Relaxed point defects in InHf29N40 (C2/m)

Each is one defect in a periodic cell, named by the atoms that it adds and removes. Nearby atoms may have rearranged, and its site needn't be the most stable one. Unless it was free, the lattice is the bulk crystal's, which may come from another functional.

One N vacancy (Hf29InN39), relaxed in r2SCAN:
69
Lattice="-5.298 -8.0114 0.0018 -5.298 8.0114 0.0018 -7.5789 0 -10.8513" pbc="T T T"
Hf -12.831 -4.884 -10.844
Hf -12.831 4.884 -10.844
N -14.286 -3.198 -10.226
N -9.047 -1.657 -10.198
N -14.365 0 -10.244
N -9.047 1.657 -10.198
N -14.286 3.198 -10.226
In -7.434 0 -10.038
Hf -10.401 -3.178 -9.367
Hf -15.537 -1.7 -9.42
Hf -10.423 0 -9.375
Hf -15.537 1.7 -9.42
Hf -10.401 3.178 -9.367
N -11.73 -4.839 -9.003
N -11.772 -1.602 -9.011
N -11.772 1.602 -9.011
N -11.73 4.839 -9.003
N -10.237 -6.453 -7.302
N -10.224 -3.208 -7.271
N -10.222 0 -7.279
N -10.224 3.208 -7.271
N -10.237 6.453 -7.302
Hf -11.569 -4.831 -6.926
Hf -11.565 -1.604 -6.919
Hf -11.565 1.604 -6.919
Hf -11.569 4.831 -6.926
Hf -6.204 0 -6.747
N -7.659 -4.806 -6.035
N -7.652 -1.595 -6.031
N -12.955 0 -6.03
N -7.652 1.595 -6.031
N -7.659 4.806 -6.035
Hf -9.054 -6.383 -5.423
Hf -9.097 -3.2 -5.431
Hf -9.086 0 -5.425
Hf -9.097 3.2 -5.431
Hf -9.054 6.383 -5.423
N -5.256 0 -4.859
N -10.523 -4.81 -4.842
N -10.523 -1.609 -4.838
N -10.523 1.609 -4.838
N -10.523 4.81 -4.842
Hf -6.602 -4.806 -3.945
Hf -6.618 -1.605 -3.902
Hf -11.907 0 -3.942
Hf -6.618 1.605 -3.902
Hf -6.602 4.806 -3.945
N -7.964 -6.39 -3.593
N -7.951 -3.204 -3.581
N -7.981 0 -3.564
N -7.951 3.204 -3.581
N -7.964 6.39 -3.593
N -11.742 0 -1.894
N -6.381 -4.814 -1.844
N -6.419 -1.596 -1.846
N -6.419 1.596 -1.846
N -6.381 4.814 -1.844
Hf -7.747 -3.222 -1.48
Hf -2.381 -1.565 -1.48
Hf -2.381 1.565 -1.48
Hf -7.747 3.222 -1.48
Hf -7.883 0 -1.429
N -3.846 -3.202 -0.588
N -3.841 0 -0.6
N -3.846 3.202 -0.588
N -9.038 -1.68 -0.54
N -9.038 1.68 -0.54
Hf -5.229 -1.626 -0.079
Hf -5.229 1.626 -0.079
